Relaxed structures from a DFT study of Co on Ru's site at the coherent twin boundary on (111) in Ru (Fm-3m)

They can include metastable forms and reference structures, such as a clean host or a free molecule. Learned potentials proposed many of the starting structures, and made any amorphous part.

A guest at one site (CoRu191, net moment 1.6 μB), relaxed in r2SCAN:
192
Lattice="8.0305 -4.6364 0 0 9.2729 0 0 0 34.8831" pbc="T T T"
Ru 4.018 -2.317 0.041
Ru 6.692 -2.321 0.041
Ru 0.002 0.001 0.045
Ru 5.351 0.001 0.045
Ru 6.693 2.315 0.041
Ru 0.002 4.638 0.041
Ru 2.677 4.634 0.045
Ru 5.352 4.638 0.041
Ru 1.336 6.956 0.041
Ru 2.677 0.009 0.054
Ru 1.346 2.314 0.054
Ru 4.008 2.314 0.054
Ru 5.354 -3.091 2.231
Ru 1.341 -0.769 2.232
Ru 4.012 -0.769 2.232
Ru 6.692 -0.773 2.232
Ru 0.005 1.546 2.232
Co 2.677 1.545 2.231
Ru 5.349 1.546 2.232
Ru 1.34 3.859 2.232
Ru 4.013 3.859 2.232
Ru 6.692 3.864 2.232
Ru 0 6.182 2.231
Ru 2.677 6.182 2.232
Ru 6.693 -3.861 4.398
Ru 2.677 -1.543 4.392
Ru 5.351 -1.546 4.398
Ru 1.349 0.779 4.385
Ru 4.005 0.779 4.385
Ru 6.692 0.775 4.398
Ru 0.002 3.09 4.392
Ru 2.677 3.079 4.385
Ru 5.352 3.09 4.392
Ru 1.337 5.407 4.398
Ru 4.017 5.407 4.398
Ru 0.002 7.727 4.398
Ru 6.687 -2.316 6.622
Ru 0.009 0.005 6.605
Ru 2.677 0 6.623
Ru 5.344 0.005 6.605
Ru 8.027 0.003 6.622
Ru 1.339 2.318 6.623
Ru 4.015 2.318 6.623
Ru 6.697 2.32 6.622
Ru 2.677 4.626 6.605
Ru 5.358 4.64 6.622
Ru 1.338 6.95 6.622
Ru 4.016 6.95 6.622
Ru 5.354 -3.091 8.756
Ru 1.338 -0.772 8.756
Ru 4.016 -0.772 8.756
Ru 6.691 -0.772 8.759
Ru 0 1.545 8.756
Ru 2.677 1.545 8.759
Ru 5.354 1.545 8.756
Ru 1.339 3.864 8.756
Ru 4.015 3.864 8.756
Ru 6.694 3.865 8.759
Ru 0 6.182 8.756
Ru 2.677 6.18 8.759
Ru 4.013 -2.317 10.896
Ru 6.694 -2.317 10.896
Ru 0 0 10.895
Ru 2.677 -0.002 10.896
Ru 5.354 0 10.895
Ru 1.337 2.319 10.896
Ru 4.017 2.319 10.896
Ru 6.69 2.32 10.896
Ru 0 4.634 10.896
Ru 2.677 4.636 10.895
Ru 5.354 4.634 10.896
Ru 1.341 6.956 10.896
Ru 6.692 -3.863 13.123
Ru 2.677 -1.545 13.122
Ru 5.354 -1.546 13.123
Ru 1.339 0.773 13.123
Ru 4.015 0.773 13.123
Ru 6.693 0.773 13.123
Ru 0 3.091 13.122
Ru 2.677 3.09 13.123
Ru 5.353 3.091 13.122
Ru 1.338 5.409 13.123
Ru 4.016 5.409 13.123
Ru 0 7.727 13.123
Ru 5.354 -3.091 15.289
Ru 1.338 -0.773 15.29
Ru 4.015 -0.773 15.29
Ru 6.692 -0.773 15.29
Ru 0 1.545 15.29
Ru 2.677 1.545 15.289
Ru 5.354 1.545 15.29
Ru 1.339 3.864 15.29
Ru 4.015 3.864 15.29
Ru 6.692 3.864 15.29
Ru 0 6.182 15.289
Ru 2.677 6.182 15.29
Ru 4.015 -2.318 17.481
Ru 6.692 -2.318 17.481
Ru 0 0 17.481
Ru 2.677 0 17.482
Ru 5.354 0 17.481
Ru 1.338 2.318 17.482
Ru 4.015 2.318 17.482
Ru 6.692 2.318 17.481
Ru 0 4.637 17.481
Ru 2.677 4.636 17.481
Ru 5.354 4.637 17.481
Ru 1.338 6.955 17.481
Ru 6.692 -3.864 19.674
Ru 2.677 -1.545 19.674
Ru 5.354 -1.545 19.674
Ru 1.338 0.773 19.673
Ru 4.015 0.773 19.673
Ru 6.692 0.773 19.674
Ru 0 3.091 19.674
Ru 2.677 3.091 19.673
Ru 5.354 3.091 19.674
Ru 1.338 5.409 19.674
Ru 4.015 5.409 19.674
Ru 0 7.727 19.674
Ru 5.354 -3.091 21.841
Ru 1.339 -0.773 21.84
Ru 4.015 -0.773 21.84
Ru 6.692 -0.773 21.84
Ru 0 1.545 21.84
Ru 2.677 1.545 21.841
Ru 5.354 1.545 21.84
Ru 1.338 3.864 21.84
Ru 4.015 3.864 21.84
Ru 6.692 3.864 21.84
Ru 0 6.182 21.841
Ru 2.677 6.182 21.84
Ru 4.016 -2.318 24.067
Ru 6.692 -2.319 24.067
Ru 0 0 24.068
Ru 2.677 0 24.067
Ru 5.354 0 24.068
Ru 1.339 2.318 24.067
Ru 4.015 2.318 24.067
Ru 6.692 2.318 24.067
Ru 0 4.637 24.067
Ru 2.677 4.636 24.068
Ru 5.354 4.637 24.067
Ru 1.338 6.955 24.067
Ru 6.692 -3.864 26.206
Ru 2.677 -1.546 26.206
Ru 5.354 -1.545 26.206
Ru 1.338 0.773 26.207
Ru 4.015 0.773 26.207
Ru 6.692 0.773 26.206
Ru 0 3.091 26.206
Ru 2.677 3.091 26.207
Ru 5.354 3.091 26.206
Ru 1.339 5.409 26.206
Ru 4.015 5.409 26.206
Ru 0 7.728 26.206
Ru 4.015 -2.318 28.343
Ru 6.693 -2.318 28.343
Ru 0 0 28.348
Ru 2.677 0 28.343
Ru 5.354 0 28.348
Ru 1.338 2.318 28.343
Ru 4.016 2.318 28.343
Ru 6.692 2.319 28.343
Ru 0 4.636 28.343
Ru 2.677 4.637 28.348
Ru 5.354 4.636 28.343
Ru 1.339 6.955 28.343
Ru 5.354 -3.091 30.573
Ru 1.338 -0.772 30.573
Ru 4.016 -0.772 30.573
Ru 6.693 -0.773 30.569
Ru 0 1.545 30.573
Ru 2.677 1.545 30.569
Ru 5.354 1.545 30.573
Ru 1.339 3.864 30.573
Ru 4.015 3.864 30.573
Ru 6.692 3.863 30.569
Ru 0 6.182 30.573
Ru 2.677 6.182 30.569
Ru 5.358 -1.547 32.735
Ru 1.339 0.773 32.736
Ru 4.015 0.773 32.736
Ru 6.696 0.77 32.735
Ru 2.677 3.091 32.736
Ru 8.027 3.089 32.735
Ru 1.339 5.413 32.735
Ru 4.015 5.413 32.735
Ru 6.689 5.407 32.735
Ru 2.677 -1.534 32.751
Ru 0.01 3.085 32.751
Ru 5.344 3.085 32.751

A guest at one site (CoRu191, net moment 1.8 μB), relaxed in r2SCAN:
192
Lattice="8.0305 -4.6364 0 0 9.2729 0 0 0 34.8831" pbc="T T T"
Ru 4.014 -2.318 0.043
Ru 6.693 -2.318 0.043
Ru -0.001 0 0.047
Ru 2.677 -0.001 0.043
Ru 5.354 0 0.047
Ru 1.338 2.319 0.043
Ru 4.016 2.319 0.043
Ru 6.691 2.319 0.043
Ru 0 4.635 0.043
Ru 2.677 4.637 0.047
Ru 5.354 4.635 0.043
Ru 1.339 6.955 0.043
Ru 5.354 -3.091 2.24
Ru 8.029 -3.091 2.237
Ru 4.016 -0.774 2.237
Ru 6.69 -0.771 2.233
Ru 2.677 1.545 2.232
Ru 5.355 1.545 2.237
Ru 1.338 3.865 2.237
Ru 4.016 3.865 2.237
Ru 6.695 3.865 2.233
Ru 0 6.182 2.24
Ru 2.677 6.179 2.233
Ru 1.338 8.499 2.237
Ru 2.677 -1.534 4.42
Ru 5.357 -1.548 4.4
Ru 1.34 0.774 4.398
Ru 4.014 0.774 4.398
Ru 6.696 0.771 4.4
Ru 0.01 3.085 4.42
Ru 2.677 3.089 4.398
Ru 5.344 3.085 4.42
Ru 8.027 3.089 4.4
Ru 1.338 5.413 4.4
Ru 4.015 5.413 4.4
Ru 6.689 5.407 4.4
Ru 4.016 -2.316 6.63
Ru 6.694 -2.32 6.63
Ru 0.001 0.001 6.628
Ru 2.677 0.005 6.617
Ru 5.352 0.001 6.628
Ru 1.342 2.316 6.617
Ru 4.011 2.316 6.617
Ru 6.691 2.317 6.63
Ru 0.002 4.636 6.63
Ru 2.677 4.635 6.628
Ru 5.352 4.636 6.63
Ru 1.338 6.957 6.63
Ru 5.354 -3.091 8.762
Ru 1.346 -0.754 8.762
Ru 4.007 -0.754 8.762
Ru 6.691 -0.772 8.762
Ru 0.02 1.543 8.762
Co 2.677 1.545 8.762
Ru 5.333 1.543 8.762
Ru 1.351 3.847 8.762
Ru 4.003 3.847 8.762
Ru 6.693 3.864 8.762
Ru 0 6.182 8.762
Ru 2.677 6.181 8.762
Ru 4.016 -2.316 10.893
Ru 6.694 -2.32 10.893
Ru 0.001 0.001 10.895
Ru 2.677 0.005 10.906
Ru 5.352 0.001 10.895
Ru 1.342 2.316 10.906
Ru 4.011 2.316 10.906
Ru 6.691 2.317 10.893
Ru 0.002 4.636 10.893
Ru 2.677 4.635 10.895
Ru 5.352 4.636 10.893
Ru 1.338 6.957 10.893
Ru 2.677 -1.534 13.104
Ru 5.357 -1.548 13.123
Ru 1.34 0.774 13.125
Ru 4.014 0.774 13.125
Ru 6.696 0.771 13.123
Ru 0.01 3.085 13.104
Ru 2.677 3.089 13.125
Ru 5.344 3.085 13.104
Ru 8.027 3.089 13.123
Ru 1.338 5.413 13.123
Ru 4.015 5.413 13.123
Ru 6.689 5.407 13.123
Ru 5.354 -3.091 15.284
Ru 8.029 -3.091 15.287
Ru 4.016 -0.774 15.287
Ru 6.69 -0.771 15.29
Ru 2.677 1.545 15.291
Ru 5.355 1.545 15.287
Ru 1.338 3.865 15.287
Ru 4.016 3.865 15.287
Ru 6.695 3.865 15.29
Ru 0 6.182 15.284
Ru 2.677 6.179 15.29
Ru 1.338 8.499 15.287
Ru 4.014 -2.318 17.48
Ru 6.693 -2.318 17.48
Ru -0.001 0 17.476
Ru 2.677 -0.001 17.48
Ru 5.354 0 17.476
Ru 1.338 2.319 17.48
Ru 4.016 2.319 17.48
Ru 6.691 2.319 17.48
Ru 0 4.635 17.48
Ru 2.677 4.637 17.476
Ru 5.354 4.635 17.48
Ru 1.339 6.955 17.48
Ru 6.692 -3.864 19.671
Ru 2.677 -1.546 19.67
Ru 5.354 -1.545 19.671
Ru 1.338 0.773 19.67
Ru 4.015 0.773 19.67
Ru 6.692 0.773 19.671
Ru 0 3.091 19.67
Ru 2.677 3.091 19.67
Ru 5.354 3.091 19.67
Ru 1.338 5.409 19.671
Ru 4.015 5.409 19.671
Ru 0 7.727 19.671
Ru 5.354 -3.091 21.837
Ru 1.339 -0.773 21.838
Ru 4.015 -0.773 21.838
Ru 6.692 -0.773 21.837
Ru 0 1.546 21.838
Ru 2.677 1.545 21.839
Ru 5.354 1.546 21.838
Ru 1.338 3.864 21.838
Ru 4.015 3.864 21.838
Ru 6.692 3.864 21.837
Ru 0 6.182 21.837
Ru 2.677 6.182 21.837
Ru 4.016 -2.318 24.065
Ru 6.692 -2.318 24.065
Ru 0 0 24.065
Ru 2.677 0.001 24.065
Ru 5.354 0 24.065
Ru 1.339 2.318 24.065
Ru 4.015 2.318 24.065
Ru 6.692 2.318 24.065
Ru 0 4.637 24.065
Ru 2.677 4.637 24.065
Ru 5.354 4.637 24.065
Ru 1.338 6.955 24.065
Ru 6.692 -3.864 26.203
Ru 2.677 -1.546 26.203
Ru 5.354 -1.545 26.203
Ru 1.338 0.773 26.203
Ru 4.015 0.773 26.203
Ru 6.692 0.773 26.203
Ru 0 3.091 26.203
Ru 2.677 3.091 26.203
Ru 5.354 3.091 26.203
Ru 1.339 5.409 26.203
Ru 4.015 5.409 26.203
Ru 0 7.728 26.203
Ru 4.016 -2.318 28.342
Ru 6.692 -2.318 28.342
Ru 0 0 28.341
Ru 2.677 0.001 28.342
Ru 5.354 0 28.341
Ru 1.339 2.318 28.342
Ru 4.015 2.318 28.342
Ru 6.692 2.318 28.342
Ru 0 4.637 28.342
Ru 2.677 4.637 28.341
Ru 5.354 4.637 28.342
Ru 1.338 6.955 28.342
Ru 5.354 -3.091 30.569
Ru 1.339 -0.773 30.568
Ru 4.015 -0.773 30.568
Ru 6.692 -0.773 30.569
Ru 0 1.546 30.568
Ru 2.677 1.545 30.567
Ru 5.354 1.546 30.568
Ru 1.338 3.864 30.568
Ru 4.015 3.864 30.568
Ru 6.692 3.864 30.569
Ru 0 6.182 30.569
Ru 2.677 6.182 30.569
Ru 6.692 -3.864 32.735
Ru 2.677 -1.546 32.736
Ru 5.354 -1.545 32.735
Ru 1.338 0.773 32.737
Ru 4.015 0.773 32.737
Ru 6.692 0.773 32.735
Ru 0 3.091 32.736
Ru 2.677 3.091 32.737
Ru 5.354 3.091 32.736
Ru 1.338 5.409 32.735
Ru 4.015 5.409 32.735
Ru 0 7.727 32.735

A guest at one site (CoRu191, net moment 1.8 μB), relaxed in r2SCAN:
192
Lattice="8.0305 -4.6364 0 0 9.2729 0 0 0 34.8831" pbc="T T T"
Ru 4.015 -2.318 0.042
Ru 6.693 -2.318 0.047
Ru 0 0 0.044
Ru 2.677 -0.001 0.047
Ru 5.354 0 0.048
Ru 1.337 2.319 0.047
Ru 4.016 2.319 0.042
Ru 6.691 2.319 0.047
Ru 0 4.636 0.042
Ru 2.677 4.636 0.048
Ru 5.354 4.635 0.047
Ru 1.34 6.955 0.047
Ru 1.338 -0.772 2.234
Ru 4.018 -0.775 2.234
Ru 6.692 -0.769 2.234
Ru 0 1.544 2.234
Ru 5.35 1.544 2.234
Ru 1.338 3.867 2.234
Ru 4.012 3.862 2.234
Ru 6.693 3.864 2.234
Ru 2.68 6.18 2.234
Ru 5.362 -3.096 2.251
Ru 2.668 1.54 2.251
Ru 0 6.192 2.251
Ru 6.699 -3.867 4.414
Ru 2.674 -1.544 4.403
Ru 5.356 -1.545 4.398
Ru 1.332 0.769 4.414
Ru 4.014 0.771 4.398
Ru 6.691 0.774 4.398
Ru 0 3.087 4.403
Ru 2.675 3.091 4.398
Ru 5.357 3.093 4.403
Ru 1.339 5.411 4.398
Ru 4.016 5.407 4.398
Ru 0 7.735 4.414
Ru 4.014 -2.317 6.623
Ru 6.696 -2.317 6.622
Co 0 0 6.615
Ru 2.676 -0.004 6.622
Ru 5.354 0 6.627
Ru 1.335 2.319 6.622
Ru 4.017 2.319 6.623
Ru 6.689 2.321 6.622
Ru 0 4.635 6.623
Ru 2.677 4.636 6.627
Ru 5.355 4.633 6.622
Ru 1.341 6.957 6.622
Ru 1.32 -0.762 8.747
Ru 0 1.524 8.747
Ru 6.71 3.874 8.747
Ru 5.356 -3.092 8.756
Ru 4.015 -0.772 8.761
Ru 6.692 -0.773 8.761
Ru 2.675 1.544 8.756
Ru 5.354 1.545 8.761
Ru 1.339 3.864 8.761
Ru 4.015 3.864 8.761
Ru 0 6.185 8.756
Ru 2.677 6.182 8.761
Ru 4.014 -2.317 10.889
Ru 6.701 -2.315 10.895
Ru 0 0 10.901
Ru 2.675 -0.009 10.895
Ru 5.354 0 10.896
Ru 1.329 2.322 10.895
Ru 4.017 2.319 10.889
Ru 6.685 2.324 10.895
Ru 0 4.635 10.889
Ru 2.677 4.636 10.896
Ru 5.355 4.627 10.895
Ru 1.346 6.961 10.895
Ru 6.69 -3.862 13.122
Ru 2.676 -1.545 13.118
Ru 5.356 -1.548 13.12
Ru 1.341 0.774 13.122
Ru 4.012 0.772 13.12
Ru 6.693 0.775 13.12
Ru 0 3.09 13.118
Ru 2.675 3.089 13.12
Ru 5.354 3.091 13.118
Ru 1.337 5.412 13.12
Ru 4.018 5.409 13.12
Ru 0 7.725 13.122
Ru 5.353 -3.091 15.288
Ru 1.339 -0.773 15.287
Ru 4.015 -0.773 15.288
Ru 6.692 -0.773 15.288
Ru 0 1.546 15.287
Ru 2.678 1.546 15.288
Ru 5.354 1.546 15.288
Ru 1.338 3.863 15.288
Ru 4.016 3.864 15.288
Ru 6.692 3.864 15.287
Ru 0 6.181 15.288
Ru 2.676 6.182 15.288
Ru 4.016 -2.318 17.48
Ru 6.692 -2.318 17.479
Ru 0 0 17.479
Ru 2.677 0 17.479
Ru 5.354 0 17.479
Ru 1.339 2.318 17.479
Ru 4.015 2.318 17.48
Ru 6.692 2.318 17.479
Ru 0 4.637 17.48
Ru 2.677 4.636 17.479
Ru 5.353 4.637 17.479
Ru 1.338 6.954 17.479
Ru 6.693 -3.864 19.671
Ru 2.677 -1.545 19.672
Ru 5.354 -1.546 19.672
Ru 1.338 0.773 19.671
Ru 4.015 0.773 19.672
Ru 6.692 0.773 19.672
Ru 0 3.091 19.672
Ru 2.677 3.091 19.672
Ru 5.354 3.091 19.672
Ru 1.338 5.409 19.672
Ru 4.015 5.409 19.672
Ru 0 7.728 19.671
Ru 5.354 -3.091 21.839
Ru 1.339 -0.773 21.839
Ru 4.015 -0.773 21.838
Ru 6.692 -0.773 21.838
Ru 0 1.546 21.839
Ru 2.677 1.545 21.839
Ru 5.354 1.546 21.838
Ru 1.338 3.864 21.838
Ru 4.015 3.864 21.838
Ru 6.692 3.863 21.839
Ru 0 6.182 21.839
Ru 2.677 6.182 21.838
Ru 4.016 -2.318 24.066
Ru 6.692 -2.318 24.066
Ru 0 0 24.066
Ru 2.677 0 24.066
Ru 5.354 0 24.066
Ru 1.339 2.318 24.066
Ru 4.015 2.318 24.066
Ru 6.692 2.318 24.066
Ru 0 4.637 24.066
Ru 2.677 4.636 24.066
Ru 5.354 4.637 24.066
Ru 1.338 6.955 24.066
Ru 6.692 -3.864 26.204
Ru 2.677 -1.545 26.204
Ru 5.354 -1.545 26.204
Ru 1.338 0.773 26.204
Ru 4.015 0.773 26.204
Ru 6.692 0.773 26.204
Ru 0 3.091 26.204
Ru 2.677 3.091 26.204
Ru 5.354 3.091 26.204
Ru 1.339 5.409 26.204
Ru 4.015 5.409 26.204
Ru 0 7.727 26.204
Ru 4.015 -2.318 28.342
Ru 6.692 -2.318 28.342
Ru 0 0 28.343
Ru 2.677 0 28.342
Ru 5.354 0 28.343
Ru 1.339 2.318 28.342
Ru 4.015 2.318 28.342
Ru 6.692 2.318 28.342
Ru 0 4.636 28.342
Ru 2.677 4.636 28.343
Ru 5.354 4.637 28.342
Ru 1.338 6.955 28.342
Ru 5.354 -3.091 30.57
Ru 1.339 -0.773 30.57
Ru 4.015 -0.773 30.57
Ru 6.692 -0.773 30.57
Ru 0 1.546 30.57
Ru 2.677 1.546 30.57
Ru 5.354 1.546 30.57
Ru 1.338 3.864 30.57
Ru 4.015 3.864 30.57
Ru 6.692 3.864 30.57
Ru 0 6.182 30.57
Ru 2.677 6.182 30.57
Ru 6.692 -3.863 32.735
Ru 2.677 -1.546 32.74
Ru 5.354 -1.547 32.735
Ru 1.339 0.773 32.735
Ru 4.014 0.773 32.735
Ru 6.693 0.773 32.735
Ru 0 3.091 32.74
Ru 2.677 3.09 32.735
Ru 5.354 3.091 32.74
Ru 1.337 5.41 32.735
Ru 4.016 5.41 32.735
Ru 0 7.727 32.735

A guest at one site (CoRu191, net moment 2.1 μB), relaxed in r2SCAN:
192
Lattice="8.0305 -4.6364 0 0 9.2729 0 0 0 34.8831" pbc="T T T"
Ru 4.02 -2.322 0.041
Ru 0.001 0 0.041
Ru 2.676 0 0.041
Ru 5.359 -0.002 0.041
Ru 1.338 2.318 0.041
Ru 6.688 2.315 0.041
Ru -0.001 4.642 0.041
Ru 2.678 4.642 0.041
Ru 5.349 4.634 0.041
Ru 6.702 -2.324 0.06
Ru 4.006 2.313 0.06
Ru 1.338 6.966 0.06
Ru 1.338 -0.766 2.236
Ru 4.011 -0.77 2.24
Ru 6.693 -0.772 2.231
Ru 0.005 1.542 2.236
Ru 2.671 1.542 2.236
Ru 5.354 1.544 2.231
Ru 8.029 1.546 2.231
Ru 1.338 3.859 2.24
Ru 4.014 3.865 2.231
Ru 6.696 3.866 2.24
Ru 2.678 6.183 2.231
Ru 5.354 6.18 2.231
Ru 6.694 -3.864 4.398
Ru 2.676 -1.543 4.398
Ru 5.354 -1.545 4.398
Co 1.338 0.773 4.404
Ru 4.013 0.772 4.398
Ru 6.692 0.773 4.398
Ru 0.002 3.089 4.398
Ru 2.675 3.089 4.398
Ru 5.354 3.091 4.398
Ru 1.338 5.409 4.398
Ru 4.015 5.409 4.398
Ru 0.001 7.73 4.398
Ru 6.696 -2.32 6.621
Ru 0 0 6.617
Ru 2.677 0 6.617
Ru 5.353 0.002 6.624
Ru 8.029 -0.002 6.624
Ru 1.338 2.318 6.617
Ru 4.012 2.316 6.621
Ru 6.694 2.318 6.624
Ru 2.678 4.635 6.624
Ru 5.354 4.638 6.624
Ru 1.338 6.959 6.621
Ru 4.013 6.954 6.624
Ru 4.01 -0.77 8.749
Ru 1.338 3.858 8.749
Ru 6.697 3.867 8.749
Ru 5.352 -3.089 8.76
Ru 1.338 -0.771 8.758
Ru 6.69 -0.773 8.76
Ru 0.001 1.545 8.758
Ru 2.676 1.545 8.758
Ru 5.355 1.547 8.76
Ru 4.018 3.864 8.76
Ru 0.001 6.18 8.76
Ru 2.676 6.18 8.76
Ru 6.693 -2.319 10.894
Ru 0.001 0.001 10.896
Ru 2.676 0.001 10.896
Ru 5.354 0.002 10.894
Ru 8.029 -0.001 10.894
Ru 1.338 2.317 10.896
Ru 4.014 2.318 10.894
Ru 6.694 2.317 10.894
Ru 2.678 4.635 10.894
Ru 5.354 4.638 10.894
Ru 1.338 6.956 10.894
Ru 4.014 6.954 10.894
Ru 6.692 -3.865 13.123
Ru 2.678 -1.545 13.123
Ru 5.353 -1.545 13.124
Ru 1.338 0.773 13.122
Ru 4.015 0.772 13.123
Ru 6.692 0.773 13.119
Ru 0.001 3.091 13.123
Ru 2.676 3.091 13.123
Ru 5.355 3.092 13.124
Ru 1.338 5.408 13.124
Ru 4.015 5.409 13.119
Ru -0.001 7.728 13.123
Ru 5.354 -3.091 15.289
Ru 1.338 -0.773 15.289
Ru 4.016 -0.773 15.288
Ru 6.692 -0.773 15.289
Ru 0 1.546 15.289
Ru 2.677 1.546 15.289
Ru 5.354 1.545 15.289
Ru 1.338 3.864 15.288
Ru 4.015 3.864 15.289
Ru 6.692 3.864 15.288
Ru 0 6.182 15.289
Ru 2.677 6.182 15.289
Ru 4.015 -2.318 17.481
Ru 6.692 -2.318 17.48
Ru 0 0 17.481
Ru 2.677 0 17.481
Ru 5.354 0 17.481
Ru 1.338 2.318 17.481
Ru 4.016 2.318 17.48
Ru 6.692 2.318 17.481
Ru 0 4.636 17.481
Ru 2.677 4.636 17.481
Ru 5.354 4.637 17.481
Ru 1.338 6.954 17.48
Ru 6.692 -3.864 19.673
Ru 2.677 -1.545 19.673
Ru 5.354 -1.545 19.673
Ru 1.338 0.773 19.673
Ru 4.015 0.772 19.673
Ru 6.692 0.773 19.673
Ru 0 3.091 19.673
Ru 2.677 3.091 19.673
Ru 5.354 3.091 19.673
Ru 1.338 5.409 19.673
Ru 4.015 5.409 19.673
Ru 0 7.727 19.673
Ru 5.354 -3.091 21.839
Ru 1.338 -0.773 21.839
Ru 4.015 -0.773 21.839
Ru 6.692 -0.773 21.839
Ru 0 1.545 21.839
Ru 2.677 1.545 21.839
Ru 5.353 1.546 21.839
Ru 1.338 3.864 21.839
Ru 4.015 3.863 21.839
Ru 6.692 3.864 21.839
Ru 0 6.182 21.839
Ru 2.677 6.182 21.839
Ru 4.015 -2.318 24.067
Ru 6.692 -2.318 24.066
Ru 0 0 24.067
Ru 2.677 0 24.067
Ru 5.354 0 24.067
Ru 1.338 2.318 24.067
Ru 4.016 2.318 24.066
Ru 6.692 2.318 24.067
Ru 0 4.636 24.067
Ru 2.677 4.636 24.067
Ru 5.354 4.637 24.067
Ru 1.338 6.954 24.066
Ru 6.692 -3.863 26.205
Ru 2.677 -1.546 26.205
Ru 5.354 -1.546 26.205
Ru 1.338 0.773 26.204
Ru 4.015 0.773 26.205
Ru 6.692 0.773 26.205
Ru 0 3.091 26.205
Ru 2.677 3.091 26.205
Ru 5.353 3.091 26.205
Ru 1.338 5.41 26.205
Ru 4.015 5.409 26.205
Ru 0 7.727 26.205
Ru 4.015 -2.318 28.342
Ru 6.692 -2.318 28.344
Ru 0 0 28.344
Ru 2.677 0 28.344
Ru 5.353 0 28.342
Ru 1.338 2.318 28.344
Ru 4.016 2.318 28.344
Ru 6.692 2.319 28.342
Ru 0 4.636 28.342
Ru 2.676 4.636 28.342
Ru 5.354 4.636 28.342
Ru 1.338 6.954 28.344
Ru 5.354 -3.09 30.569
Ru 1.338 -0.773 30.568
Ru 4.015 -0.773 30.573
Ru 6.692 -0.774 30.569
Ru 0 1.546 30.568
Ru 2.677 1.546 30.568
Ru 5.353 1.546 30.569
Ru 1.338 3.864 30.573
Ru 4.015 3.863 30.569
Ru 6.692 3.864 30.573
Ru 0.001 6.182 30.569
Ru 2.676 6.182 30.569
Ru 2.678 -1.545 32.738
Ru 5.352 -1.545 32.733
Ru 1.338 0.773 32.734
Ru 4.015 0.772 32.738
Ru 6.692 0.773 32.741
Ru 0.001 3.091 32.738
Ru 2.676 3.091 32.738
Ru 5.355 3.092 32.733
Ru 8.03 3.092 32.738
Ru 1.338 5.407 32.733
Ru 4.015 5.409 32.741
Ru 6.692 5.408 32.738
